Relaxed crystal structures

BaMg3Ga2 (C2/m), relaxed in r2SCAN:
{"group": "C2/m", "cell": {"a": 16.972, "b": 4.605, "c": 8.611, "beta": 114.19}, "sites": [["Ba", "4i", 0.1534, 0, 0.0735], ["Mg", "4i", 0.037, 0, 0.3579], ["Mg", "4i", 0.3198, 0, 0.5574], ["Mg", "4i", 0.4079, 0, 0.3211], ["Ga", "4i", 0.1837, 0, 0.6701], ["Ga", "4i", 0.4811, 0, 0.8436]]}

BaMg3Ga2 (C2/m), relaxed in MS2:
{"group": "C2/m", "cell": {"a": 16.984, "b": 4.606, "c": 8.549, "beta": 114.65}, "sites": [["Ba", "4i", 0.1527, 0, 0.0743], ["Mg", "4i", 0.0373, 0, 0.3581], ["Mg", "4i", 0.3189, 0, 0.5554], ["Mg", "4i", 0.4064, 0, 0.3169], ["Ga", "4i", 0.1857, 0, 0.6757], ["Ga", "4i", 0.4804, 0, 0.8423]]}
